Relaxed structures from a DFT study of trifluoroacetylacetone (enol) adsorbed on bare Co(0001)

They can include metastable forms and reference structures, such as a clean host or a free molecule. Learned potentials proposed many of the starting structures, and made any amorphous part.

A slab (C5Co64F3H5O2, net moment 115 μB), relaxed in r2SCAN+rVV10 with the first 32 atoms held:
79
Lattice="9.8533 0 0 -4.9267 8.5332 0 0 0 27" pbc="T T F"
Co 0 1.422 5
Co 2.463 1.422 5
Co 4.927 1.422 5
Co 7.39 1.422 5
Co -1.232 3.555 5
Co 1.232 3.555 5
Co 3.695 3.555 5
Co 6.158 3.555 5
Co -2.463 5.689 5
Co 0 5.689 5
Co 2.463 5.689 5
Co 4.927 5.689 5
Co -3.695 7.822 5
Co -1.232 7.822 5
Co 1.232 7.822 5
Co 3.695 7.822 5
Co 1.232 0.711 7.001
Co 3.695 0.711 7.001
Co 6.158 0.711 7.001
Co 8.622 0.711 7.001
Co 0 2.844 7.001
Co 2.463 2.844 7.001
Co 4.927 2.844 7.001
Co 7.39 2.844 7.001
Co -1.232 4.978 7.001
Co 1.232 4.978 7.001
Co 3.695 4.978 7.001
Co 6.158 4.978 7.001
Co -2.463 7.111 7.001
Co 0 7.111 7.001
Co 2.463 7.111 7.001
Co 4.927 7.111 7.001
Co 4.884 1.446 9.041
Co 7.358 1.439 9.035
Co 3.645 3.583 9.045
Co 6.111 3.579 9.04
Co -0.043 5.714 9.045
Co -1.269 7.846 9.042
Co -0.024 1.444 9.096
Co 2.409 1.437 9.071
Co -1.261 3.568 9.065
Co 1.177 3.576 9.066
Co -2.508 5.712 9.053
Co 2.419 5.727 9.065
Co 4.884 5.717 9.072
Co 1.209 7.834 9.069
Co 3.668 7.832 9.126
Co -3.747 7.851 9.064
Co 7.311 2.889 10.945
Co 3.673 0.729 10.965
Co 6.104 0.741 10.954
Co 8.526 0.775 10.993
Co 2.437 2.864 10.962
Co 4.875 2.856 10.964
Co -1.255 5.003 10.964
Co 1.197 5 10.963
Co 3.651 4.996 10.972
Co 6.141 4.979 10.976
Co -2.462 7.117 10.972
Co -0.026 7.134 10.97
Co 1.244 0.696 11.098
Co -0.056 2.914 11.079
Co 4.936 7.066 11.101
Co 2.434 7.154 11.102
O -0.335 1.521 12.601
C 0.784 0.88 13.04
C 4.519 7.104 13.004
C -4.152 7.972 12.993
O 3.221 7.635 13.27
H 8.219 0.061 13.407
H -3.259 7.515 13.416
H 1.794 2.661 13.668
F 3.674 5.009 13.748
F 5.833 5.262 13.741
C 4.664 5.908 13.921
C 1.658 1.628 13.997
H 2.634 1.152 14.087
H 1.185 1.645 14.987
F 4.621 6.278 15.216

A slab (C5Co64F3H5O2, net moment 115 μB), relaxed in r2SCAN+rVV10 with the first 32 atoms held:
79
Lattice="9.8533 0 0 -4.9267 8.5332 0 0 0 27" pbc="T T F"
Co 0 1.422 5
Co 2.463 1.422 5
Co 4.927 1.422 5
Co 7.39 1.422 5
Co -1.232 3.555 5
Co 1.232 3.555 5
Co 3.695 3.555 5
Co 6.158 3.555 5
Co -2.463 5.689 5
Co 0 5.689 5
Co 2.463 5.689 5
Co 4.927 5.689 5
Co -3.695 7.822 5
Co -1.232 7.822 5
Co 1.232 7.822 5
Co 3.695 7.822 5
Co 1.232 0.711 7.001
Co 3.695 0.711 7.001
Co 6.158 0.711 7.001
Co 8.622 0.711 7.001
Co 0 2.844 7.001
Co 2.463 2.844 7.001
Co 4.927 2.844 7.001
Co 7.39 2.844 7.001
Co -1.232 4.978 7.001
Co 1.232 4.978 7.001
Co 3.695 4.978 7.001
Co 6.158 4.978 7.001
Co -2.463 7.111 7.001
Co 0 7.111 7.001
Co 2.463 7.111 7.001
Co 4.927 7.111 7.001
Co 7.359 1.437 9.047
Co 4.892 1.459 9.039
Co 6.114 3.584 9.045
Co -2.507 5.703 9.042
Co -0.043 5.711 9.05
Co 2.417 5.718 9.044
Co 1.188 7.85 9.036
Co -1.274 7.85 9.032
Co -0.046 1.455 9.094
Co 2.42 1.465 9.06
Co -1.26 3.575 9.051
Co 1.192 3.57 9.117
Co 3.637 3.582 9.072
Co 4.878 5.732 9.074
Co -3.745 7.832 9.071
Co 3.668 7.862 9.105
Co 1.242 0.668 10.949
Co 3.701 0.716 10.94
Co 7.333 2.871 10.945
Co 6.126 0.727 10.958
Co 4.878 2.87 10.975
Co -1.271 5.002 10.963
Co 1.207 5.014 10.986
Co 3.668 5.006 10.974
Co 6.103 4.998 10.974
Co -2.436 7.087 10.951
Co -0.013 7.136 10.957
Co 2.436 7.14 10.964
Co 8.551 0.781 11.129
Co 2.412 2.812 11.118
Co -0.074 2.898 11.11
Co 4.906 7.163 11.149
O -4.301 8.412 12.728
C 9.275 0.433 13.031
C -0.7 1.876 12.977
C 0.414 2.837 12.996
O 1.746 2.383 13.229
H 1.721 1.412 13.326
H 8.241 2.261 13.426
F -1.003 4.577 13.782
F 1.138 4.961 13.763
H 3.468 7.146 13.755
C 0.204 4.003 13.938
C 3.507 8.205 14.017
H 7.418 0.064 14.056
H 3.957 8.296 15.013
F 0.288 3.615 15.225

A slab (C5Co64F3H5O2, net moment 115.4 μB), relaxed in r2SCAN+rVV10 with the first 32 atoms held:
79
Lattice="9.8533 0 0 -4.9267 8.5332 0 0 0 27" pbc="T T F"
Co 0 1.422 5
Co 2.463 1.422 5
Co 4.927 1.422 5
Co 7.39 1.422 5
Co -1.232 3.555 5
Co 1.232 3.555 5
Co 3.695 3.555 5
Co 6.158 3.555 5
Co -2.463 5.689 5
Co 0 5.689 5
Co 2.463 5.689 5
Co 4.927 5.689 5
Co -3.695 7.822 5
Co -1.232 7.822 5
Co 1.232 7.822 5
Co 3.695 7.822 5
Co 1.232 0.711 7.001
Co 3.695 0.711 7.001
Co 6.158 0.711 7.001
Co 8.622 0.711 7.001
Co 0 2.844 7.001
Co 2.463 2.844 7.001
Co 4.927 2.844 7.001
Co 7.39 2.844 7.001
Co -1.232 4.978 7.001
Co 1.232 4.978 7.001
Co 3.695 4.978 7.001
Co 6.158 4.978 7.001
Co -2.463 7.111 7.001
Co 0 7.111 7.001
Co 2.463 7.111 7.001
Co 4.927 7.111 7.001
Co -0.041 1.453 9.05
Co -2.501 5.708 9.05
Co -1.272 7.851 9.048
Co 2.425 1.444 9.053
Co 4.887 1.448 9.071
Co 7.349 1.446 9.053
Co -1.272 3.581 9.062
Co 1.191 3.58 9.06
Co 3.658 3.579 9.051
Co 6.115 3.581 9.056
Co -0.042 5.714 9.06
Co 2.419 5.711 9.051
Co 4.886 5.734 9.092
Co -3.758 7.834 9.095
Co 1.194 7.849 9.053
Co 3.673 7.834 9.094
Co 3.661 0.731 10.993
Co 6.125 0.733 10.989
Co 8.582 0.749 10.969
Co 1.209 0.752 10.967
Co -0.034 2.868 10.988
Co 2.431 2.867 10.986
Co 4.893 2.869 10.993
Co 7.356 2.866 10.986
Co -1.263 4.998 10.988
Co 1.198 4.995 10.981
Co 3.657 4.987 10.97
Co 6.13 4.993 10.977
Co -2.472 7.128 10.955
Co -0.033 7.131 10.983
Co 2.416 7.13 10.974
Co 4.891 7.138 11.205
O 5.125 7.335 13.192
H 2.921 5.914 13.645
H 2.457 7.603 13.574
H -3.202 7.865 13.744
C 3.006 6.866 14.181
C 4.43 7.268 14.251
O -2.69 8.115 14.559
H 2.538 6.79 15.16
C 5.037 7.597 15.501
C -3.515 7.992 15.572
H 4.456 7.536 16.408
F 2.52 1.082 16.859
C -2.845 8.349 16.883
F -1.787 7.555 17.103
F -3.682 8.219 17.919

The free adsorbate (C5F3H5O2), relaxed in r2SCAN+rVV10:
15
C5F3H5O2
C 1.385 2.194 -0.016
C 0.196 1.298 -0.17
O -0.904 1.768 -0.522
C 0.342 -0.11 0.098
C -0.754 -0.904 -0.042
O -1.932 -0.471 -0.406
C -0.728 -2.398 0.214
F -1.093 -3.073 -0.884
F 0.494 -2.817 0.57
F -1.579 -2.724 1.197
H 1.722 2.183 1.023
H 2.216 1.828 -0.622
H 1.13 3.21 -0.306
H 1.289 -0.527 0.401
H -1.782 0.542 -0.536

A slab (C5Co64F3H5O2, net moment 102.9 μB), relaxed in rev-vdW-DF2 with the first 32 atoms held:
79
Lattice="9.8918 0 0 -4.9459 8.5665 0 0 0 27.1053" pbc="T T F"
Co 0 1.428 5.019
Co 2.473 1.428 5.019
Co 4.946 1.428 5.019
Co 7.419 1.428 5.019
Co -1.237 3.569 5.019
Co 1.237 3.569 5.019
Co 3.709 3.569 5.019
Co 6.182 3.569 5.019
Co -2.473 5.711 5.019
Co 0 5.711 5.019
Co 2.473 5.711 5.019
Co 4.946 5.711 5.019
Co -3.709 7.853 5.019
Co -1.237 7.853 5.019
Co 1.237 7.853 5.019
Co 3.709 7.853 5.019
Co 1.237 0.714 7.028
Co 3.709 0.714 7.028
Co 6.182 0.714 7.028
Co 8.656 0.714 7.028
Co 0 2.855 7.028
Co 2.473 2.855 7.028
Co 4.946 2.855 7.028
Co 7.419 2.855 7.028
Co -1.237 4.997 7.028
Co 1.237 4.997 7.028
Co 3.709 4.997 7.028
Co 6.182 4.997 7.028
Co -2.473 7.139 7.028
Co 0 7.139 7.028
Co 2.473 7.139 7.028
Co 4.946 7.139 7.028
Co 7.421 1.425 9.04
Co 0.026 1.425 9.09
Co 2.466 1.421 9.067
Co 4.946 1.427 9.05
Co -1.221 3.558 9.076
Co 1.23 3.565 9.076
Co 3.706 3.572 9.057
Co 6.179 3.572 9.05
Co -2.468 5.703 9.055
Co 0.005 5.709 9.062
Co 2.476 5.723 9.081
Co 4.944 5.722 9.08
Co -3.718 7.849 9.053
Co 1.255 7.842 9.078
Co 3.727 7.845 9.102
Co -1.228 7.85 9.057
Co 3.727 0.709 10.994
Co 6.156 0.729 10.979
Co 8.616 0.772 10.972
Co 2.476 2.846 10.987
Co 4.928 2.85 10.994
Co 7.368 2.883 10.973
Co -1.227 5 10.995
Co 1.23 4.989 11
Co 3.7 4.983 10.996
Co 6.194 4.985 10.995
Co -2.439 7.125 10.982
Co 0.006 7.133 11.004
Co 1.3 0.675 11.097
Co -0.029 2.862 11.106
Co 4.982 7.09 11.119
Co 2.479 7.169 11.094
O -0.553 1.569 12.7
C 0.661 0.989 12.983
C 4.547 7.172 13.024
C -4.208 8.099 12.955
H 8.205 0.07 13.301
O 3.222 7.649 13.259
H -3.288 7.698 13.396
H 1.606 2.804 13.674
F 3.784 5.059 13.847
F 5.949 5.401 13.824
H 2.525 1.311 14.034
C 1.518 1.746 13.966
C 4.745 6.008 13.985
H 1.047 1.704 14.965
F 4.691 6.431 15.276

A slab (C5Co64F3H5O2, net moment 105.4 μB), relaxed in vdW-DF2 with the first 32 atoms held:
79
Lattice="10.2031 0 0 -5.1016 8.8362 0 0 0 27.9585" pbc="T T F"
Co 0 1.472 5.178
Co 2.55 1.472 5.178
Co 5.102 1.472 5.178
Co 7.652 1.472 5.178
Co -1.276 3.681 5.178
Co 1.276 3.681 5.178
Co 3.826 3.681 5.178
Co 6.377 3.681 5.178
Co -2.55 5.891 5.178
Co 0 5.891 5.178
Co 2.55 5.891 5.178
Co 5.102 5.891 5.178
Co -3.826 8.1 5.178
Co -1.276 8.1 5.178
Co 1.276 8.1 5.178
Co 3.826 8.1 5.178
Co 1.276 0.736 7.249
Co 3.826 0.736 7.249
Co 6.377 0.736 7.249
Co 8.928 0.736 7.249
Co 0 2.945 7.249
Co 2.55 2.945 7.249
Co 5.102 2.945 7.249
Co 7.652 2.945 7.249
Co -1.276 5.155 7.249
Co 1.276 5.155 7.249
Co 3.826 5.155 7.249
Co 6.377 5.155 7.249
Co -2.55 7.363 7.249
Co 0 7.363 7.249
Co 2.55 7.363 7.249
Co 5.102 7.363 7.249
Co 5.107 1.473 9.334
Co 7.665 1.468 9.332
Co 3.827 3.681 9.336
Co 6.374 3.682 9.33
Co -2.544 5.881 9.332
Co 0.008 5.889 9.346
Co -1.26 8.1 9.336
Co 0.035 1.466 9.41
Co 2.543 1.46 9.361
Co -1.255 3.665 9.362
Co 1.269 3.674 9.362
Co 2.56 5.904 9.361
Co 5.102 5.907 9.367
Co -3.835 8.101 9.37
Co 1.3 8.089 9.363
Co 3.853 8.095 9.411
Co 3.854 0.727 11.337
Co 6.351 0.752 11.321
Co 8.865 0.798 11.347
Co 2.561 2.936 11.32
Co 5.083 2.938 11.335
Co 7.589 2.985 11.311
Co 1.276 5.148 11.337
Co 3.818 5.135 11.329
Co 6.396 5.148 11.325
Co -1.26 5.157 11.334
Co -2.488 7.335 11.311
Co 0.018 7.359 11.348
Co 2.555 7.389 11.428
Co 1.376 0.664 11.492
Co -0.03 2.987 11.453
Co 5.15 7.299 11.493
O -0.526 1.663 13.107
C 4.802 7.497 13.502
C 0.609 1.09 13.601
O 3.401 7.884 13.696
C -4.359 8.521 13.675
H 8.462 0.003 13.897
H 1.612 2.97 14.023
H -3.437 8.163 14.117
F 4.089 5.294 14.213
F 6.26 5.74 14.301
C 5.006 6.298 14.431
C 1.49 1.979 14.463
H 2.473 1.535 14.622
H 1.005 2.105 15.439
F 4.876 6.65 15.761
